Relaxed structures from a DFT study of In on Al's site near the interface of amorphous Al2O3 on amorphous InGaZn4O7

They can include metastable forms and reference structures, such as a clean host or a free molecule. Learned potentials proposed many of the starting structures, and made any amorphous part.

A periodic cell (Al51Ga11In12O155Zn44), relaxed in r2SCAN:
273
Lattice="11 0 0 0 11 0 0 0 25.5228" pbc="T T T"
O 2.177 0.325 0.009
Al 3.622 1.352 0.066
Zn 3.572 4.396 0.07
Zn 0.546 1.32 0.213
O 5.526 3.902 0.182
O 8.563 7.754 0.175
Al 10.676 4.58 0.37
Zn 2.246 6.974 0.399
Zn 5.089 8.642 0.39
Ga 6.647 0.502 0.521
Zn 10.515 7.911 0.459
O 7.006 9.732 0.585
In 7.56 5.815 0.675
O 3.21 8.847 0.805
Zn 8.62 2.302 1.435
O 6.009 7.201 1.433
O 2.99 5.603 1.455
O 3.962 1.876 1.719
O 10.423 1.555 1.843
O 6.878 1.367 2.126
O 7.766 3.981 2.072
O 0.877 7.608 2.095
In 7.751 8.451 2.123
O 10.848 4.475 2.16
In 5.707 3.197 2.282
Zn 4.464 6.522 2.392
Zn 1.351 5.703 2.594
O 8.687 6.596 2.564
Zn 2.37 8.9 2.646
Zn 10.734 10.89 2.796
O 9.551 9.362 2.941
O 1.68 10.68 3.041
Ga 3.055 0.954 3.063
Zn 0.336 2.77 3.175
O 4.873 4.878 3.325
Zn 10.49 7.688 3.537
In 8.954 4.816 3.642
O 3.802 7.91 3.629
O 6.961 9.596 3.644
O 2.163 2.433 3.81
O 4.41 10.979 3.82
Zn 6.315 0.627 3.854
O 5.493 2.515 4.382
O 1.96 5.467 4.449
Zn 5.277 8.959 4.433
Ga 8.657 10.028 4.589
O 10.207 3.36 4.716
In 3.432 3.843 4.674
O 10.294 0.167 4.783
Zn 5.747 5.754 4.829
O 0.932 8.374 4.848
O 9.969 6.3 5.028
Zn 2.614 7.301 5.082
Zn 1.021 10.319 5.225
O 7.686 0.454 5.342
O 7.574 5.02 5.274
O 6.365 7.392 5.543
Zn 4.315 0.526 5.698
In 0.39 4.823 5.749
O 8.936 8.642 5.769
Zn 9.453 1.589 5.896
Ga 8.138 6.871 5.894
O 4.66 4.667 6.092
O 2.46 0.242 6.166
In 6.466 3.244 6.171
O 5.102 9.771 6.194
O 1.865 3.585 6.636
In 10.757 7.944 6.602
O 3.276 7.747 6.831
Zn 6.675 10.816 6.904
O 5.419 1.469 7.022
Zn 1.553 1.658 7.004
O 8.223 2.476 7.13
Zn 5.366 8.166 7.223
O 0.609 6.167 7.419
O 0.778 9.515 7.437
Zn 2.832 9.614 7.403
O 10.736 1.496 7.566
O 8.783 6.91 7.706
Zn 4.703 5.12 7.973
O 6.275 4.047 8.198
Zn 2.373 6.808 8.224
O 6.799 9.64 8.424
Zn 9.74 2.882 8.516
Ga 2.01 3.845 8.498
O 5.62 6.767 8.492
Zn 4.265 1.196 8.559
Zn 0.07 10.863 8.617
Zn 7.033 2.354 8.765
Zn 7.326 5.637 8.819
O 2.588 2.124 8.857
Zn 10.278 5.733 8.926
O 3.875 10.309 8.9
O 3.136 5.14 9.11
In 8.392 8.522 9.13
O 8.822 4.488 9.303
O 0.422 4 9.381
O 9.54 10.168 9.68
O 5.717 1.429 9.902
O 2.385 7.738 9.856
Zn 5.724 10.255 10.05
O 8.606 2.063 10.058
O 10.456 7.17 10.212
O 1.196 10.982 10.23
Zn 5.54 7.292 10.344
O 7.544 7.083 10.367
In 2.877 9.62 10.674
Ga 8.585 0.394 10.814
In 2.17 1.719 10.948
Ga 1.089 7.282 11.049
Ga 8.445 3.702 11.066
Zn 3.48 5.145 11.207
O 4.806 8.856 11.207
Ga 5.428 2.531 11.337
O 6.633 3.942 11.31
Zn 0.418 4.389 11.336
Zn 10.824 10.013 11.379
O 7.166 10.443 11.351
O 3.717 3.217 11.458
O 3.536 0.348 11.749
Zn 8.979 6.936 11.677
O 9.621 4.958 11.797
O 4.985 6.148 11.882
O 1.687 5.752 12.001
O 1.199 8.826 12.045
O 0.737 2.661 12.141
O 9.803 0.433 12.184
O 9.33 8.66 12.534
Zn 6.485 5.319 12.751
O 8.473 2.686 12.874
Zn 4.812 7.856 12.933
Zn 7.714 9.611 12.992
O 5.662 1.714 13.09
Ga 10.188 2.008 13.098
Al 4.191 0.601 13.338
O 8.016 6.246 13.588
Zn 10.861 8.587 13.635
O 3.083 7.403 13.71
Zn 9.672 5.306 13.75
Al 1.98 6.045 13.959
Ga 7.134 2.474 14.108
Zn 1.578 2.708 14.135
Zn 4.326 3.274 14.067
O 6.394 8.34 14.094
O 3.191 1.662 14.229
O 2.739 4.428 14.207
O 0.209 6.704 14.168
O 4.408 10.071 14.199
O 6.202 4.12 14.333
O 10.578 3.813 14.369
O 0.125 1.365 14.483
O 7.256 10.681 14.595
O 0.924 9.687 14.78
Al 7.614 7.322 14.954
In 2.795 8.967 14.961
Al 5.851 9.79 15.225
Al 0.249 0.087 15.584
O 7.758 1.935 15.784
O 9.12 7.849 15.79
O 1.793 6.038 15.916
Al 8.069 0.229 16.025
O 4.35 5.729 16.03
Al 0.153 6.753 16.004
O 4.595 3.267 16.135
Al 10.763 3.805 16.094
Al 2.95 4.492 16.123
Al 5.902 4.814 16.054
O 9.648 10.491 16.061
O 1.499 3.285 16.249
O 6.841 6.413 16.226
O 5.324 0.179 16.547
O 10.104 5.448 16.588
O 6.395 8.931 16.698
O 3.254 8.364 16.83
O 0.946 0.546 17.046
O 7.387 4.195 17
Al 9.748 8.985 16.976
Al 4.842 1.812 17.099
O 0.349 8.198 17.09
O 9.847 2.897 17.234
Al 1.632 2.022 17.508
Al 7.949 2.574 17.541
Al 8.561 5.391 17.549
Al 3.544 6.516 17.463
O 7.684 0.057 17.771
Al 6.428 7.477 17.801
O 3.293 1.559 17.941
O 3.056 4.741 17.918
Al 1.884 8.601 17.989
Al 6.046 10.26 17.984
O 6.154 2.367 18.216
O 5.056 6.541 18.468
O 7.799 6.628 18.575
O 2.406 7.12 18.703
O 9.454 9.438 18.675
O 1.093 2.943 18.915
O 2.21 10.061 18.875
O 8.789 1.921 19.097
Al 10.205 3.084 19.101
O 9.179 4.589 19.102
O 5.954 8.83 19.08
Al 8.91 0.155 19.244
O 5.071 0.148 19.337
Al 3.314 0.378 19.266
Al 2.492 4.178 19.463
Al 5.728 3.111 19.738
O 3.925 3.123 20.107
O 6.465 4.697 20.085
O 1.143 5.265 20.116
Al 5.202 5.935 20.119
O 0.731 8.427 20.108
Al 9.995 8.517 20.067
Al 8.194 5.631 20.164
O 10.662 0.257 20.276
Al 2.039 6.922 20.396
Al 1.173 10.166 20.442
O 9.349 6.999 20.482
Al 5.028 8.654 20.585
O 7.742 10.817 20.575
O 3.58 5.589 20.684
O 2.433 0.46 20.813
Al 6.088 0.357 20.869
O 10.538 3.021 20.948
O 3.301 8.338 21.011
O 5.877 2.077 21.164
O 5.856 7.177 21.213
Al 0.585 4.328 21.462
Al 10.734 1.426 21.686
O 9.522 9.193 21.657
O 5.284 9.999 21.674
Al 4.213 2.647 21.863
O 8.383 5.551 22.041
O 2.209 3.733 22.089
O 1.828 6.64 22.181
Al 9.033 7.301 22.205
Al 8.398 10.487 22.241
O 0.951 10.065 22.369
O 9.224 1.132 22.535
Al 3.295 5.335 22.549
Al 2.343 0.326 22.606
O 3.95 1.157 22.798
O 4.715 4.088 22.835
Al 2.974 8.077 22.785
O 6.831 0.325 23.019
O 1.048 1.611 22.971
O 10.795 4.795 22.993
O 7.635 7.947 23.017
Al 5.975 7.229 23.102
O 4.211 6.834 23.195
O 10.438 7.494 23.295
O 7.552 3.381 23.408
Al 8.956 4.58 23.358
Al 10.615 9.313 23.392
Al 5.066 10.576 23.404
O 3.252 9.852 23.514
Al 7.894 1.662 23.567
Al 0.816 6.354 23.692
Al 1.643 3.261 23.814
O 8.966 9.953 23.908
Al 6.043 4.221 24.012
O 2.277 5.092 24.12
O 5.753 8.873 24.105
O 6.543 5.884 24.216
O 1.934 7.87 24.259
Al 7.702 8.894 24.567
O 3.028 2.743 24.786
Al 2.121 9.576 25.041
O 5.047 0.415 25.105
O 0.397 3.159 25.143
O 9.072 4.73 25.141
O 0.295 9.552 25.105
O 8.022 1.478 25.291
O 0.334 6.147 25.453

A periodic cell (Al51Ga11In12O155Zn44, charge +1, net moment 1 μB), relaxed in r2SCAN:
273
Lattice="11 0 0 0 11 0 0 0 25.5228" pbc="T T T"
Al 3.623 1.347 0.026
Zn 3.536 4.367 0.06
Zn 0.562 1.338 0.177
O 5.497 3.881 0.18
O 8.566 7.738 0.175
Al 10.675 4.568 0.36
Zn 2.236 6.952 0.39
Zn 5.092 8.626 0.407
Ga 6.648 0.488 0.525
Zn 10.514 7.886 0.479
O 7.018 9.721 0.581
In 7.566 5.811 0.697
O 3.205 8.828 0.795
Zn 8.615 2.309 1.412
O 2.981 5.582 1.447
O 6.009 7.196 1.449
O 3.938 1.882 1.682
O 10.432 1.569 1.808
O 6.873 1.366 2.12
O 7.766 3.977 2.074
O 0.879 7.588 2.119
In 7.757 8.444 2.125
O 10.85 4.457 2.151
In 5.706 3.196 2.269
Zn 4.453 6.508 2.386
Zn 1.351 5.679 2.603
O 8.681 6.586 2.569
Zn 2.376 8.888 2.627
Zn 10.698 10.89 2.716
O 9.562 9.351 2.932
Ga 3.059 0.963 3.034
O 1.67 10.684 2.998
Zn 0.335 2.76 3.183
O 4.872 4.873 3.319
In 8.97 4.807 3.645
Zn 10.506 7.694 3.566
O 3.801 7.907 3.622
O 6.972 9.617 3.626
O 2.167 2.422 3.815
O 4.393 10.984 3.816
Zn 6.305 0.638 3.857
O 5.501 2.518 4.362
Zn 5.298 8.948 4.401
O 1.962 5.452 4.465
Ga 8.661 10.047 4.575
O 10.296 0.195 4.739
O 10.229 3.365 4.732
In 3.447 3.83 4.669
Zn 5.774 5.737 4.814
O 0.952 8.417 4.883
O 9.982 6.311 5.026
Zn 1.067 10.38 5.036
Zn 2.615 7.289 5.075
O 7.687 0.464 5.342
O 7.594 5.008 5.28
O 6.394 7.388 5.501
Zn 4.279 0.485 5.706
In 0.402 4.822 5.783
O 8.961 8.667 5.755
Zn 9.47 1.563 5.913
Ga 8.173 6.888 5.862
O 4.671 4.661 6.083
O 2.409 0.204 6.158
In 6.472 3.233 6.156
O 5.129 9.754 6.165
In 10.778 8.006 6.627
O 1.843 3.545 6.702
O 3.27 7.715 6.832
Zn 6.66 10.83 6.897
O 5.373 1.477 6.997
Zn 1.538 1.616 7.049
O 8.25 2.468 7.13
Zn 5.317 8.135 7.162
O 0.607 6.193 7.423
Zn 2.767 9.577 7.368
O 10.739 1.418 7.641
O 8.8 6.953 7.694
O 0.8 9.409 7.698
Zn 4.721 5.107 7.964
O 6.312 4.055 8.185
Zn 2.352 6.803 8.249
O 5.654 6.773 8.44
Zn 9.806 2.873 8.52
O 6.822 9.752 8.472
Zn 4.232 1.203 8.561
Ga 2.017 3.786 8.567
Zn 7.079 2.337 8.717
Zn 7.371 5.676 8.695
O 3.856 10.297 8.808
Zn 0.126 10.842 8.794
O 2.555 2.078 9.002
Zn 10.35 5.789 8.968
O 3.156 5.113 9.1
In 8.372 8.557 9.091
O 8.865 4.52 9.204
O 0.433 4.044 9.433
O 5.757 1.475 9.826
O 9.56 10.118 9.771
O 2.45 7.66 9.921
O 8.677 2.074 10.107
Zn 5.704 10.316 10.075
O 7.598 7.081 10.331
Zn 5.599 7.288 10.294
O 10.551 7.141 10.354
O 1.167 10.973 10.476
In 2.909 9.621 10.573
Ga 8.598 0.358 10.786
Ga 8.443 3.783 10.903
Zn 3.492 5.188 11.131
O 4.838 8.831 11.148
In 2.216 1.7 11.193
Ga 1.176 7.308 11.172
Ga 5.441 2.5 11.293
O 6.677 3.881 11.352
Zn 0.399 4.438 11.387
O 7.106 10.586 11.406
O 3.842 0.347 11.486
O 3.777 3.282 11.527
Zn 8.997 6.926 11.691
Zn 10.869 9.923 11.699
O 9.566 4.943 11.787
O 5.011 6.139 11.822
O 0.57 2.662 12.143
O 1.715 5.749 12.096
O 1.47 8.849 12.173
O 9.669 0.334 12.301
O 9.291 8.663 12.554
Zn 6.421 5.266 12.752
Zn 4.822 7.854 12.863
Zn 7.641 9.682 12.993
O 5.595 1.744 13.128
Ga 10.102 1.901 13.05
Al 4.159 0.57 13.188
O 8.528 2.876 13.168
O 2.812 1.606 13.557
O 7.964 6.206 13.593
Zn 9.277 4.815 13.731
Zn 4.197 3.209 13.859
O 3.284 7.312 13.867
Al 2.063 6.041 13.974
O 6.335 8.389 14.032
Zn 1.425 2.866 14.113
Zn 10.311 8.505 14.13
O 4.23 10.107 14.142
Ga 7.052 2.423 14.185
O 2.74 4.425 14.272
In 2.326 9.05 14.322
O 6.187 4.096 14.384
O 10.925 4.382 14.456
O 0.63 7.094 14.466
O 0.549 9.999 14.494
O 7.1 10.695 14.632
O 10.794 1.756 14.712
Al 7.542 7.384 14.87
Al 5.648 9.776 15.22
Al 0.07 0.283 15.572
O 8.989 8.088 15.64
O 7.655 1.906 15.869
O 4.243 2.84 15.855
Al 6.109 4.922 15.996
Al 7.899 0.189 16.093
Al 10.814 3.87 16.116
Al 3.054 4.228 16.144
O 4.46 5.42 16.18
O 2.076 5.998 16.235
O 6.825 6.519 16.178
Al 0.471 6.692 16.194
O 9.546 10.605 16.166
O 1.489 3.24 16.304
O 2.845 8.867 16.46
O 5.222 0.122 16.573
O 10.232 5.559 16.733
O 6.172 8.885 16.69
O 0.958 0.521 16.985
O 7.5 4.28 16.956
Al 9.698 9.032 16.971
Al 4.761 1.747 17.083
O 0.277 8.22 17.114
O 9.821 3.015 17.239
Al 7.944 2.633 17.515
Al 1.623 1.975 17.561
Al 3.514 6.143 17.563
Al 8.705 5.384 17.651
Al 6.387 7.449 17.794
O 7.567 10.945 17.825
O 3.272 1.544 18.031
O 3.129 4.46 18.039
Al 1.797 8.697 17.983
Al 5.941 10.196 18.002
O 6.089 2.456 18.117
O 5.047 6.469 18.471
O 7.799 6.616 18.559
O 2.512 7.213 18.576
O 9.431 9.422 18.681
O 2.24 10.095 18.895
O 8.768 1.875 19.015
O 1.05 2.856 18.98
Al 10.183 3.05 19.124
O 5.915 8.774 19.092
Al 8.848 0.111 19.222
O 9.162 4.56 19.19
Al 3.337 0.391 19.349
O 5.088 0.144 19.379
Al 2.483 4.047 19.614
Al 5.717 3.069 19.716
O 1.13 5.288 20.03
O 0.749 8.429 20.002
O 6.456 4.653 20.085
Al 5.202 5.889 20.128
Al 10 8.49 20.056
O 3.943 3.015 20.211
Al 8.151 5.626 20.205
O 10.669 0.262 20.285
Al 2.068 6.92 20.318
O 9.361 6.969 20.486
Al 1.167 10.171 20.463
O 3.562 5.546 20.645
Al 5.025 8.604 20.601
O 7.76 10.772 20.593
Al 6.12 0.303 20.914
O 2.437 0.432 20.864
O 10.481 3.046 20.967
O 3.296 8.3 20.978
O 5.98 2.046 21.15
O 5.863 7.126 21.212
Al 0.49 4.423 21.417
O 9.548 9.167 21.647
Al 10.732 1.446 21.682
O 5.291 9.941 21.689
Al 4.376 2.567 21.91
O 2.098 3.802 22.008
O 8.329 5.568 22.056
O 1.799 6.639 22.128
Al 9.029 7.306 22.209
Al 8.431 10.466 22.248
O 0.965 10.018 22.379
O 9.229 1.123 22.539
Al 3.258 5.312 22.517
Al 2.352 0.302 22.64
O 3.999 1.105 22.811
O 4.706 4.064 22.834
Al 2.952 8.05 22.76
O 6.835 0.297 23.005
O 1.061 1.6 22.951
O 10.735 4.845 22.972
O 7.623 7.958 23.005
Al 5.969 7.209 23.11
O 4.197 6.807 23.156
O 10.425 7.488 23.307
O 7.53 3.374 23.411
Al 8.92 4.592 23.367
Al 10.629 9.291 23.415
Al 5.074 10.52 23.421
O 3.259 9.815 23.506
Al 7.888 1.653 23.557
Al 0.802 6.347 23.677
Al 1.628 3.26 23.751
O 8.983 9.935 23.911
Al 6.029 4.22 24.03
O 2.258 5.076 24.083
O 5.746 8.84 24.122
O 6.535 5.879 24.232
O 1.931 7.841 24.242
Al 7.709 8.881 24.57
O 3.019 2.728 24.724
Al 2.124 9.549 25.03
O 5.048 0.384 25.11
O 0.391 3.165 25.094
O 9.061 4.718 25.149
O 0.304 9.52 25.126
O 8.014 1.465 25.28
O 0.338 6.135 25.45
O 2.177 0.317 25.465

A periodic cell (Al51Ga11In12O155Zn44, charge +2), relaxed in r2SCAN:
273
Lattice="11 0 0 0 11 0 0 0 25.5228" pbc="T T T"
O 2.179 0.296 0.011
Al 3.618 1.333 0.043
Zn 3.554 4.333 0.079
Zn 0.56 1.333 0.167
O 5.503 3.867 0.192
Zn 2.358 6.848 0.225
O 8.569 7.753 0.208
Al 10.677 4.583 0.363
Zn 5.088 8.635 0.406
Ga 6.652 0.497 0.509
Zn 10.541 7.885 0.478
O 7.002 9.725 0.607
In 7.562 5.832 0.693
O 3.192 8.778 0.775
Zn 8.624 2.32 1.405
O 2.992 5.58 1.458
O 6.008 7.213 1.482
O 3.949 1.878 1.701
O 10.436 1.571 1.827
O 6.886 1.362 2.116
O 7.767 3.989 2.079
In 7.757 8.467 2.144
O 10.842 4.478 2.163
O 0.82 7.609 2.162
In 5.717 3.191 2.273
Zn 4.459 6.497 2.398
Zn 1.341 5.731 2.57
O 8.662 6.615 2.622
Zn 2.349 8.854 2.578
Zn 10.697 10.898 2.732
Ga 3.047 0.955 3.027
O 9.547 9.375 3.003
O 1.671 10.664 3.022
Zn 0.327 2.781 3.185
O 4.87 4.859 3.357
In 8.963 4.814 3.647
Zn 10.482 7.684 3.595
O 3.788 7.905 3.629
O 6.971 9.635 3.691
Zn 6.338 0.616 3.836
O 2.163 2.416 3.825
O 4.4 10.982 3.816
O 5.555 2.462 4.366
Zn 5.265 8.951 4.387
O 1.944 5.486 4.468
Ga 8.688 10.039 4.633
In 3.394 3.867 4.669
O 10.313 0.201 4.794
O 10.222 3.377 4.751
Zn 5.762 5.75 4.851
O 0.956 8.422 4.937
Zn 1.103 10.384 5.032
O 9.954 6.33 5.063
Zn 2.62 7.314 5.098
O 7.577 5.006 5.29
O 7.715 0.469 5.402
O 6.386 7.396 5.572
Zn 4.298 0.558 5.67
In 0.385 4.849 5.79
Ga 8.18 6.874 5.9
O 8.947 8.686 5.856
Zn 9.487 1.538 5.981
In 6.488 3.217 6.133
O 4.679 4.603 6.091
O 2.443 0.23 6.153
O 5.071 9.765 6.151
O 1.841 3.565 6.691
In 10.789 8.048 6.676
O 3.35 7.726 6.861
Zn 6.631 10.811 6.903
O 5.388 1.462 7.013
Zn 1.541 1.628 7.034
O 8.252 2.471 7.155
Zn 5.381 8.193 7.233
Zn 2.822 9.603 7.348
O 0.614 6.222 7.433
O 10.748 1.438 7.648
O 8.775 6.899 7.731
O 0.881 9.425 7.731
Zn 4.718 5.068 7.959
O 6.337 4.05 8.178
Zn 2.361 6.81 8.248
O 5.661 6.718 8.439
O 6.629 9.521 8.365
Zn 4.238 1.225 8.582
Zn 9.864 2.875 8.606
Ga 2.019 3.788 8.561
Zn 7.131 2.36 8.754
Zn 7.381 5.642 8.758
O 3.876 10.303 8.833
Zn 0.161 10.827 8.835
O 2.539 2.063 8.975
Zn 10.333 5.795 8.977
O 3.163 5.111 9.085
In 8.33 8.534 9.088
O 8.861 4.497 9.267
O 0.433 4.056 9.421
O 9.391 10.248 9.386
O 5.795 1.475 9.82
O 2.459 7.645 9.926
O 8.679 2.067 10.134
Zn 5.66 10.298 10.062
O 7.58 7.059 10.339
Zn 5.572 7.247 10.297
O 10.533 7.172 10.335
O 1.139 10.977 10.547
In 2.888 9.609 10.588
Ga 8.655 0.299 10.7
Ga 8.441 3.753 11.005
O 4.845 8.807 11.133
In 2.227 1.715 11.202
Zn 3.453 5.204 11.157
Ga 1.155 7.321 11.171
Ga 5.434 2.524 11.279
O 6.647 3.921 11.313
O 7.181 10.411 11.251
O 3.874 0.336 11.441
O 3.761 3.287 11.446
Zn 0.387 4.452 11.395
Zn 9 6.954 11.699
O 9.563 4.976 11.813
O 5.003 6.143 11.812
O 0.547 2.666 12.1
O 1.691 5.75 12.084
Zn 0.09 10.053 12.139
O 9.671 0.324 12.236
O 1.561 8.82 12.181
O 9.305 8.675 12.582
Zn 6.412 5.272 12.765
Zn 4.813 7.865 12.883
Ga 10.078 1.918 12.996
Zn 7.634 9.679 12.976
O 5.593 1.745 13.087
O 8.492 2.866 13.071
Al 4.164 0.555 13.153
O 2.808 1.599 13.485
O 7.944 6.224 13.607
Zn 9.284 4.881 13.768
O 3.271 7.269 13.806
Zn 4.209 3.189 13.886
Al 2.056 6.012 14.007
O 6.337 8.405 14.022
Zn 1.405 2.828 14.129
O 4.258 10.104 14.1
Ga 7.058 2.397 14.172
O 2.727 4.375 14.229
Zn 10.286 8.425 14.174
O 0.572 9.989 14.347
O 6.187 4.073 14.374
O 10.881 4.328 14.475
O 0.612 7.061 14.466
In 2.402 8.999 14.522
O 10.793 1.684 14.621
O 7.095 10.733 14.579
Al 7.52 7.406 14.901
Al 5.643 9.795 15.227
Al 0.068 0.234 15.501
O 9.001 8.039 15.677
O 7.696 1.905 15.842
O 4.23 2.822 15.855
Al 6.103 4.909 15.994
Al 7.901 0.176 16.071
Al 3.032 4.215 16.14
O 4.443 5.402 16.138
O 9.545 10.559 16.099
Al 10.84 3.925 16.167
O 2.042 5.912 16.152
O 6.759 6.525 16.161
Al 0.494 6.72 16.217
O 1.484 3.199 16.281
O 3.087 8.722 16.424
O 5.27 0.135 16.556
O 6.317 8.931 16.666
O 10.259 5.592 16.777
O 0.974 0.476 16.9
O 7.513 4.284 16.936
O 0.353 8.303 17.038
Al 9.726 9.029 16.983
Al 4.757 1.735 17.091
O 9.825 3.041 17.239
Al 1.602 1.926 17.536
Al 7.956 2.627 17.506
Al 3.479 6.227 17.483
Al 8.715 5.377 17.668
Al 6.383 7.466 17.776
Al 1.996 8.756 17.766
O 7.604 10.991 17.821
O 3.255 1.513 18.015
O 3.115 4.51 17.999
Al 5.985 10.216 17.994
O 6.085 2.47 18.103
O 5.01 6.507 18.43
O 7.779 6.61 18.534
O 2.426 7.218 18.542
O 9.445 9.423 18.683
O 1.05 2.852 18.941
O 2.196 10.06 18.894
O 8.782 1.892 19.018
Al 10.189 3.063 19.133
O 5.905 8.787 19.066
Al 8.875 0.128 19.238
O 9.155 4.567 19.211
Al 3.315 0.353 19.332
O 5.08 0.15 19.356
Al 2.486 4.077 19.573
Al 5.702 3.086 19.703
O 1.115 5.27 20.028
O 6.429 4.677 20.063
Al 5.17 5.915 20.089
Al 9.978 8.5 20.083
O 3.925 3.032 20.185
Al 8.117 5.631 20.207
O 0.705 8.387 20.164
O 10.655 0.246 20.282
Al 1.997 6.957 20.288
O 9.284 6.997 20.485
Al 1.157 10.13 20.457
O 3.548 5.547 20.629
Al 5.018 8.619 20.586
O 7.752 10.793 20.589
Al 6.107 0.322 20.891
O 2.422 0.413 20.852
O 10.509 3.028 20.97
O 3.286 8.312 20.96
O 5.958 2.062 21.136
O 5.847 7.136 21.197
Al 0.509 4.406 21.427
Al 10.739 1.425 21.688
O 9.509 9.178 21.672
O 5.29 9.956 21.678
Al 4.347 2.586 21.893
O 2.112 3.801 22.047
O 8.319 5.562 22.066
O 1.796 6.62 22.123
Al 9 7.308 22.214
Al 8.406 10.482 22.255
O 0.937 10.049 22.399
O 9.227 1.127 22.544
Al 3.253 5.324 22.504
Al 2.343 0.306 22.626
Al 2.936 8.062 22.73
O 3.985 1.119 22.802
O 4.7 4.069 22.839
O 6.823 0.318 23.011
O 1.06 1.605 22.972
O 10.741 4.841 22.978
O 7.607 7.941 23.035
Al 5.95 7.217 23.107
O 4.181 6.827 23.156
O 10.4 7.491 23.312
O 7.53 3.384 23.425
Al 8.925 4.592 23.37
Al 10.601 9.302 23.413
Al 5.064 10.538 23.409
O 3.248 9.829 23.504
Al 7.887 1.664 23.557
Al 0.776 6.357 23.654
Al 1.628 3.261 23.769
O 8.955 9.946 23.927
Al 6.022 4.223 24.03
O 2.28 5.097 24.113
O 5.739 8.859 24.126
O 1.903 7.861 24.207
O 6.499 5.889 24.258
Al 7.698 8.88 24.583
O 3.004 2.713 24.753
Al 2.109 9.544 25.024
O 5.046 0.389 25.112
O 0.387 3.17 25.113
O 0.288 9.53 25.131
O 9.062 4.741 25.155
O 8.023 1.472 25.282
O 0.36 6.143 25.454
